Relaxed structures: Pm-3n V3Si(110) on Fm-3m Cu(111)

2 cells of V3Si(110) on 11 of Cu(111), with [1-10] along [2-31]; the film is strained by +2.4% and −4.0% in the plane and +0.9% along its normal. The learned potential PET-MAD placed the film on the substrate, for up to three pairs of terminations. DFT then relaxed up to 6 Å on each side of the interface, with the rest of the substrate held and the rest of the film rigid, and the same atoms of each slab alone.

The interface (66 Cu, 16 Si and 48 V atoms), relaxed in r2SCAN+rVV10:
130
Lattice="-1.262 6.5574 0 -8.8338 -2.1858 0 0 0 38.4" pbc="T T F"
Cu -7.571 -1.462 7.152
Cu -8.833 0.724 7.152
Cu -6.309 0.724 7.152
Cu -3.785 0.724 7.152
Cu -1.261 0.724 7.152
Cu -7.571 2.909 7.152
Cu -5.047 2.909 7.152
Cu -2.523 2.909 7.152
Cu -6.309 5.095 7.152
Cu -3.785 5.095 7.152
Cu -1.261 5.095 7.152
Cu -8.834 -0.734 9.179
Cu -6.31 -0.734 9.179
Cu -3.786 -0.734 9.179
Cu -7.572 1.452 9.179
Cu -5.048 1.452 9.179
Cu -2.524 1.452 9.179
Cu -8.834 3.638 9.179
Cu -6.31 3.638 9.179
Cu -3.786 3.638 9.179
Cu -1.262 3.638 9.179
Cu -2.524 5.824 9.179
Cu -8.829 -2.184 11.212
Cu -7.567 0.002 11.212
Cu -5.043 0.002 11.212
Cu -2.519 0.002 11.212
Cu -8.829 2.188 11.212
Cu -6.305 2.188 11.212
Cu -3.781 2.188 11.212
Cu -1.257 2.188 11.212
Cu -7.567 4.374 11.212
Cu -5.043 4.374 11.212
Cu -2.519 4.374 11.212
Cu -8.894 0.698 13.244
Cu -6.299 0.706 13.18
Cu -3.741 0.718 13.225
Cu -7.588 2.94 13.235
Cu -5.049 2.939 13.235
Cu -1.238 0.732 13.296
Cu -2.562 2.916 13.286
Cu -6.295 5.111 13.27
Cu -3.769 5.108 13.279
Cu -1.247 5.11 13.291
Cu -7.58 -1.455 13.355
Cu -7.579 1.387 15.074
Cu -5.019 1.434 15.12
Cu -6.241 -0.714 15.331
Cu -3.785 -0.69 15.345
Cu -2.464 1.455 15.34
Cu -6.324 3.614 15.28
Cu -1.37 3.661 15.3
Cu -2.524 5.842 15.336
Cu -3.836 3.736 15.391
Cu -8.781 3.587 15.49
Cu -8.805 -0.76 15.574
Cu -6.357 1.825 17.042
Cu -8.748 1.293 17.098
Cu -3.932 2.12 17.103
Cu -2.586 -0.105 17.423
Cu -5.806 4.618 17.408
Cu -7.089 -1.176 17.483
Cu -1.39 5.775 17.478
Cu -0.671 1.487 18.145
Cu -3.347 4.19 18.103
Cu -4.993 0.275 18.223
Cu -7.848 3.177 18.269
V -7.377 0.575 19.185
V -2.922 1.579 19.25
V -5.413 2.923 19.18
V -1.09 4.04 19.224
V -7.048 5.015 19.939
V -2.636 6.097 19.907
V -9.277 4.495 19.981
V -4.826 5.531 19.961
V -5.17 1.23 20.688
V -7.662 2.24 20.7
V -0.754 2.342 20.698
V -3.238 3.304 20.692
Si -7.2 -0.175 21.614
Si -2.782 0.887 21.644
Si -5.631 3.645 21.613
Si -1.217 4.757 21.633
V -4.814 -0.478 22.416
V -0.388 0.631 22.417
V -8.021 3.944 22.414
V -3.607 5.015 22.418
V -6.417 1.734 23.231
V -2.002 2.827 23.237
V -8.624 1.188 23.269
V -4.208 2.28 23.268
V -7.018 -1.014 24.066
V -2.6 0.073 24.07
V -5.817 4.483 24.064
V -1.402 5.577 24.068
Si -4.998 0.368 24.913
Si -0.581 1.461 24.913
Si -7.837 3.1 24.913
Si -3.421 4.193 24.913
V -7.383 0.65 25.757
V -2.966 1.743 25.757
V -5.453 2.818 25.759
V -1.036 3.911 25.759
V -7.05 5.014 26.544
V -2.633 6.107 26.544
V -9.257 4.467 26.587
V -4.84 5.56 26.587
V -5.176 1.196 27.394
V -7.665 2.276 27.395
V -0.759 2.289 27.394
V -3.248 3.369 27.395
Si -7.215 -0.16 28.23
Si -2.799 0.933 28.23
Si -5.626 3.629 28.233
Si -1.209 4.722 28.233
V -4.814 -0.543 29.019
V -0.397 0.549 29.019
V -8.026 4.013 29.018
V -3.609 5.106 29.018
V -6.421 1.733 29.831
V -2.004 2.826 29.831
V -8.627 1.191 29.921
V -4.21 2.284 29.921
V -7.07 -0.934 30.755
V -2.653 0.159 30.755
V -5.769 4.41 30.762
V -1.352 5.503 30.762
Si -5.017 0.286 31.339
Si -0.6 1.379 31.339
Si -7.82 3.187 31.338
Si -3.403 4.28 31.338

The strained slab of Pm-3n V3Si(110) alone (16 Si and 48 V atoms), relaxed in r2SCAN+rVV10:
64
Lattice="-1.262 6.5574 0 -8.8338 -2.1858 0 0 0 25.6" pbc="T T F"
V -7.297 0.458 6.723
V -2.88 1.551 6.723
V -5.539 3.018 6.723
V -1.122 4.11 6.723
V -9.255 4.468 7.551
V -7.046 5.02 7.557
V -4.838 5.561 7.551
V -2.629 6.113 7.557
V -5.152 1.252 8.086
V -7.68 2.225 8.086
V -0.735 2.345 8.086
V -3.264 3.318 8.086
Si -7.209 -0.156 9.143
Si -2.792 0.936 9.143
Si -5.624 3.634 9.143
Si -1.207 4.727 9.143
V -4.817 -0.473 9.941
V -0.401 0.62 9.941
V -8.015 3.95 9.941
V -3.598 5.043 9.941
V -6.416 1.739 10.735
V -1.999 2.831 10.736
V -8.625 1.193 10.783
V -4.207 2.286 10.782
V -7.024 -1.01 11.573
V -2.607 0.083 11.573
V -5.808 4.487 11.573
V -1.391 5.58 11.573
Si -4.996 0.373 12.423
Si -0.579 1.466 12.423
Si -7.835 3.105 12.423
Si -3.419 4.198 12.423
V -7.381 0.655 13.268
V -2.964 1.748 13.268
V -5.451 2.823 13.269
V -1.034 3.916 13.269
V -9.255 4.472 14.098
V -7.048 5.02 14.054
V -4.838 5.565 14.098
V -2.631 6.113 14.054
V -5.174 1.201 14.905
V -7.663 2.281 14.905
V -0.757 2.294 14.905
V -3.246 3.374 14.905
Si -7.214 -0.154 15.741
Si -2.797 0.939 15.741
Si -5.624 3.634 15.743
Si -1.207 4.727 15.743
V -4.812 -0.538 16.53
V -0.395 0.555 16.53
V -8.024 4.019 16.528
V -3.607 5.112 16.528
V -6.419 1.739 17.341
V -2.002 2.832 17.341
V -8.625 1.196 17.431
V -4.208 2.289 17.431
V -7.068 -0.929 18.265
V -2.651 0.164 18.265
V -5.767 4.415 18.272
V -1.35 5.508 18.272
Si -5.015 0.291 18.85
Si -0.598 1.384 18.85
Si -7.818 3.192 18.848
Si -3.401 4.285 18.848

The interface (66 Cu, 16 Si and 48 V atoms), relaxed in r2SCAN+rVV10:
130
Lattice="-1.262 6.5574 0 -8.8338 -2.1858 0 0 0 38.4" pbc="T T F"
Cu -7.571 -1.462 6.957
Cu -8.833 0.724 6.957
Cu -6.309 0.724 6.957
Cu -3.785 0.724 6.957
Cu -1.261 0.724 6.957
Cu -7.571 2.909 6.957
Cu -5.047 2.909 6.957
Cu -2.523 2.909 6.957
Cu -6.309 5.095 6.957
Cu -3.785 5.095 6.957
Cu -1.261 5.095 6.957
Cu -8.834 -0.734 8.984
Cu -6.31 -0.734 8.984
Cu -3.786 -0.734 8.984
Cu -7.572 1.452 8.984
Cu -5.048 1.452 8.984
Cu -2.524 1.452 8.984
Cu -8.834 3.638 8.984
Cu -6.31 3.638 8.984
Cu -3.786 3.638 8.984
Cu -1.262 3.638 8.984
Cu -2.524 5.824 8.984
Cu -8.829 -2.184 11.017
Cu -7.567 0.002 11.017
Cu -5.043 0.002 11.017
Cu -2.519 0.002 11.017
Cu -8.829 2.188 11.017
Cu -6.305 2.188 11.017
Cu -3.781 2.188 11.017
Cu -1.257 2.188 11.017
Cu -7.567 4.374 11.017
Cu -5.043 4.374 11.017
Cu -2.519 4.374 11.017
Cu -7.532 2.886 13.004
Cu -5.026 2.87 13.039
Cu -2.527 2.899 13.021
Cu -1.286 5.106 13.008
Cu -7.569 -1.428 13.074
Cu -6.294 0.715 13.146
Cu -3.788 0.715 13.118
Cu -8.811 0.752 13.083
Cu -1.252 0.756 13.059
Cu -6.314 5.119 13.086
Cu -3.807 5.1 13.094
Cu -8.768 3.555 14.914
Cu -6.251 3.595 14.98
Cu -1.351 3.639 15.019
Cu -2.522 1.451 15.122
Cu -3.782 3.573 15.064
Cu -2.508 5.897 15.06
Cu -8.857 -0.632 15.172
Cu -7.512 1.434 15.226
Cu -6.342 -0.799 15.292
Cu -3.777 -0.736 15.258
Cu -5.06 1.397 15.283
Cu -9.756 4.309 16.876
Cu -9.039 2.073 16.951
Cu -7.378 3.815 17.029
Cu -5.045 4.067 17.055
Cu -2.683 4.584 17.055
Cu -3.703 1.945 17.253
Cu -5.154 -0.195 17.432
Cu -1.692 0.792 17.384
Cu -7.717 0.149 17.525
Cu -5.968 2.037 18.235
Cu -1.478 2.989 18.441
Si -4.267 5.766 18.508
Si -8.617 4.704 18.756
V -8.227 2.16 19.292
V -3.837 3.333 19.283
V -6.274 4.573 19.31
V -1.89 5.687 19.262
V -4.439 0.678 20.038
V -8.87 -0.448 20.14
V -6.62 0.119 20.083
V -2.251 1.134 20.066
V -6.024 2.878 20.834
V -1.588 3.983 20.856
V -4.059 4.961 20.888
V -8.473 3.841 20.985
Si -0.79 -0.18 21.75
Si -3.628 2.543 21.749
Si -5.203 -1.256 21.753
Si -8.046 1.441 21.77
V -5.648 1.174 22.548
V -1.245 2.252 22.549
V -7.605 -0.967 22.567
V -3.188 0.119 22.56
V -9.46 2.817 23.423
V -7.252 3.363 23.383
V -5.039 3.912 23.413
V -2.838 4.458 23.369
V -5.374 -0.457 24.216
V -7.861 0.619 24.216
V -0.957 0.636 24.216
V -3.444 1.712 24.216
Si -7.406 -1.832 25.061
Si -2.989 -0.739 25.061
Si -5.828 1.994 25.061
Si -1.411 3.087 25.061
V -8.213 2.276 25.905
V -3.796 3.369 25.905
V -6.284 4.444 25.907
V -1.867 5.537 25.907
V -8.829 -0.464 26.729
V -6.614 0.081 26.684
V -4.412 0.629 26.729
V -2.197 1.174 26.684
V -6.01 2.825 27.536
V -1.593 3.918 27.536
V -8.501 3.922 27.563
V -4.084 5.015 27.563
Si -8.037 1.446 28.342
Si -3.62 2.539 28.342
Si -6.46 5.268 28.355
Si -2.043 6.361 28.355
V -5.64 1.076 29.202
V -1.223 2.169 29.202
V -7.573 -0.95 29.315
V -3.156 0.143 29.315
V -9.493 2.74 29.963
V -7.261 3.362 29.954
V -5.076 3.833 29.963
V -2.845 4.455 29.954
V -5.274 -0.492 30.806
V -0.857 0.601 30.806
V -7.889 0.803 30.813
V -3.472 1.896 30.813
Si -5.827 1.94 31.534
Si -1.41 3.033 31.534

The strained slab of Pm-3n V3Si(110) alone (16 Si and 48 V atoms), relaxed in r2SCAN+rVV10:
64
Lattice="-1.262 6.5574 0 -8.8338 -2.1858 0 0 0 26.88" pbc="T T F"
Si -7.414 -1.739 6.914
Si -2.997 -0.646 6.914
V -6.33 4.783 7.636
V -1.914 5.876 7.636
V -8.138 2.349 7.685
V -3.723 3.441 7.685
V -8.896 -0.407 8.524
V -6.624 0.107 8.516
V -4.479 0.686 8.524
V -2.208 1.2 8.516
V -5.995 2.928 9.145
V -1.578 4.021 9.146
V -8.485 3.884 9.243
V -4.067 4.977 9.243
Si -5.198 -1.251 10.142
Si -0.781 -0.158 10.143
Si -8.036 1.495 10.136
Si -3.619 2.587 10.136
V -5.643 1.191 10.935
V -1.226 2.284 10.935
V -7.59 -0.941 10.966
V -3.173 0.152 10.966
V -9.455 2.844 11.786
V -7.24 3.393 11.75
V -5.038 3.937 11.786
V -2.823 4.486 11.75
V -5.367 -0.43 12.594
V -7.855 0.645 12.594
V -0.951 0.662 12.594
V -3.438 1.738 12.594
Si -7.4 -1.805 13.439
Si -2.983 -0.712 13.439
Si -5.822 2.02 13.439
Si -1.405 3.113 13.439
V -8.207 2.302 14.284
V -3.79 3.395 14.284
V -6.277 4.47 14.285
V -1.86 5.563 14.285
V -8.822 -0.438 15.107
V -6.607 0.107 15.062
V -4.406 0.655 15.107
V -2.191 1.2 15.062
V -6.004 2.852 15.914
V -8.495 3.949 15.941
V -1.587 3.944 15.914
V -4.078 5.042 15.941
Si -5.191 -1.263 16.733
Si -0.774 -0.17 16.733
Si -8.03 1.473 16.721
Si -3.613 2.566 16.721
V -5.634 1.103 17.58
V -1.217 2.196 17.58
V -7.567 -0.923 17.694
V -3.15 0.17 17.694
V -9.487 2.767 18.341
V -7.255 3.388 18.332
V -5.07 3.86 18.341
V -2.838 4.481 18.332
V -5.268 -0.466 19.184
V -0.851 0.627 19.184
V -7.883 0.829 19.191
V -3.466 1.922 19.191
Si -5.82 1.966 19.913
Si -1.403 3.059 19.913

The interface (66 Cu, 16 Si and 48 V atoms), relaxed in r2SCAN+rVV10:
130
Lattice="-1.262 6.5574 0 -8.8338 -2.1858 0 0 0 38.4" pbc="T T F"
Cu -7.571 -1.462 7.176
Cu -8.833 0.724 7.176
Cu -6.309 0.724 7.176
Cu -3.785 0.724 7.176
Cu -1.261 0.724 7.176
Cu -7.571 2.909 7.176
Cu -5.047 2.909 7.176
Cu -2.523 2.909 7.176
Cu -6.309 5.095 7.176
Cu -3.785 5.095 7.176
Cu -1.261 5.095 7.176
Cu -8.834 -0.734 9.204
Cu -6.31 -0.734 9.204
Cu -3.786 -0.734 9.204
Cu -7.572 1.452 9.204
Cu -5.048 1.452 9.204
Cu -2.524 1.452 9.204
Cu -8.834 3.638 9.204
Cu -6.31 3.638 9.204
Cu -3.786 3.638 9.204
Cu -1.262 3.638 9.204
Cu -2.524 5.824 9.204
Cu -8.829 -2.184 11.236
Cu -7.567 0.002 11.236
Cu -5.043 0.002 11.236
Cu -2.519 0.002 11.236
Cu -8.829 2.188 11.236
Cu -6.305 2.188 11.236
Cu -3.781 2.188 11.236
Cu -1.257 2.188 11.236
Cu -7.567 4.374 11.236
Cu -5.043 4.374 11.236
Cu -2.519 4.374 11.236
Cu -7.576 -1.437 13.309
Cu -8.84 0.729 13.306
Cu -6.311 0.714 13.284
Cu -3.768 0.722 13.278
Cu -1.246 0.741 13.299
Cu -7.553 2.909 13.279
Cu -5.05 2.917 13.268
Cu -2.524 2.913 13.273
Cu -6.318 5.107 13.324
Cu -3.782 5.106 13.272
Cu -1.251 5.095 13.268
Cu -3.744 -0.746 15.342
Cu -7.564 1.421 15.328
Cu -5.057 1.435 15.27
Cu -2.503 1.47 15.333
Cu -8.797 3.632 15.272
Cu -1.32 3.629 15.337
Cu -3.803 3.659 15.3
Cu -2.498 5.84 15.3
Cu -6.353 -0.741 15.444
Cu -6.286 3.626 15.36
Cu -8.855 -0.666 15.452
Cu -8.91 2.124 17.237
Cu -4.923 0.035 17.29
Cu -3.834 2.162 17.253
Cu -9.937 4.348 17.274
Cu -2.422 0.093 17.373
Cu -6.326 2.063 17.382
Cu -7.482 4.249 17.434
Cu -2.568 4.444 17.386
Cu -5.026 4.371 17.498
Cu -7.482 -0.109 17.999
Cu -1.319 2.284 18.002
Si -5.277 -1.014 19.218
Si -0.882 0.236 19.223
Si -7.912 1.98 19.216
Si -3.53 3.213 19.204
V -5.899 3.183 19.79
V -1.461 4.329 19.773
V -8.604 4.439 19.796
V -4.165 5.584 19.779
V -4.404 1.102 20.546
V -8.816 0.014 20.62
V -6.583 0.531 20.715
V -2.22 1.68 20.714
V -8.203 2.808 21.5
V -3.797 3.928 21.507
V -6.266 4.838 21.518
V -1.861 5.957 21.498
Si -7.406 -1.357 22.319
Si -2.997 -0.242 22.311
Si -5.804 2.451 22.314
Si -1.397 3.567 22.313
V -5.376 0.039 23.127
V -7.836 1.074 23.123
V -0.967 1.138 23.122
V -3.425 2.171 23.125
V -9.449 3.289 23.94
V -5.031 4.384 23.939
V -7.237 3.837 23.985
V -2.827 4.929 23.982
V -7.574 -0.527 24.794
V -3.157 0.566 24.794
V -5.644 1.642 24.793
V -1.228 2.735 24.793
Si -5.189 -0.808 25.638
Si -0.772 0.285 25.638
Si -8.029 1.924 25.638
Si -3.612 3.017 25.638
V -5.997 3.305 26.45
V -1.58 4.398 26.45
V -8.482 4.367 26.452
V -4.065 5.46 26.452
V -8.817 0.012 27.246
V -4.4 1.105 27.246
V -6.609 0.558 27.295
V -2.192 1.651 27.295
V -8.202 2.74 28.123
V -3.785 3.833 28.123
V -6.279 4.933 28.121
V -1.862 6.026 28.121
Si -7.403 -1.351 28.89
Si -2.986 -0.258 28.89
Si -5.817 2.464 28.89
Si -1.4 3.557 28.89
V -5.366 0.087 29.872
V -7.854 1.025 29.873
V -0.949 1.18 29.872
V -3.437 2.118 29.873
V -9.444 3.288 30.474
V -7.247 3.829 30.471
V -5.027 4.381 30.474
V -2.83 4.922 30.471
V -7.526 -0.686 31.309
V -3.11 0.407 31.309
V -5.692 1.785 31.306
V -1.275 2.878 31.306

The strained slab of Pm-3n V3Si(110) alone (16 Si and 48 V atoms), relaxed in r2SCAN+rVV10:
64
Lattice="-1.262 6.5574 0 -8.8338 -2.1858 0 0 0 25.6" pbc="T T F"
Si -5.185 -0.927 6.714
Si -0.768 0.166 6.714
Si -8.018 2.054 6.714
Si -3.601 3.147 6.714
V -5.953 3.214 7.323
V -1.536 4.307 7.323
V -8.512 4.47 7.323
V -4.095 5.563 7.323
V -8.81 0.017 8.105
V -4.393 1.11 8.105
V -6.601 0.564 8.168
V -2.185 1.656 8.167
V -8.211 2.843 9.055
V -3.795 3.936 9.055
V -6.254 4.841 9.055
V -1.837 5.934 9.055
Si -7.396 -1.328 9.852
Si -2.979 -0.235 9.852
Si -5.807 2.455 9.852
Si -1.39 3.548 9.852
V -5.368 0.048 10.669
V -7.835 1.078 10.669
V -0.951 1.141 10.669
V -3.418 2.171 10.669
V -9.441 3.295 11.489
V -7.232 3.842 11.52
V -5.024 4.388 11.489
V -2.816 4.935 11.52
V -7.566 -0.521 12.335
V -3.149 0.572 12.335
V -5.637 1.647 12.335
V -1.22 2.74 12.335
Si -5.182 -0.803 13.18
Si -0.765 0.29 13.18
Si -8.021 1.929 13.18
Si -3.604 3.022 13.18
V -5.989 3.311 13.992
V -8.474 4.373 13.994
V -1.572 4.404 13.992
V -4.057 5.466 13.994
V -8.81 0.017 14.787
V -6.601 0.563 14.836
V -4.393 1.11 14.787
V -2.184 1.656 14.836
V -8.194 2.745 15.665
V -3.777 3.838 15.665
V -6.272 4.938 15.663
V -1.855 6.031 15.663
Si -7.395 -1.345 16.431
Si -2.978 -0.252 16.431
Si -5.809 2.469 16.431
Si -1.393 3.562 16.431
V -5.358 0.092 17.413
V -7.847 1.031 17.415
V -0.941 1.185 17.413
V -3.43 2.124 17.415
V -9.436 3.294 18.016
V -7.24 3.835 18.012
V -5.019 4.387 18.016
V -2.823 4.928 18.012
V -5.685 1.79 18.848
V -1.268 2.883 18.848
V -7.519 -0.681 18.85
V -3.102 0.412 18.85
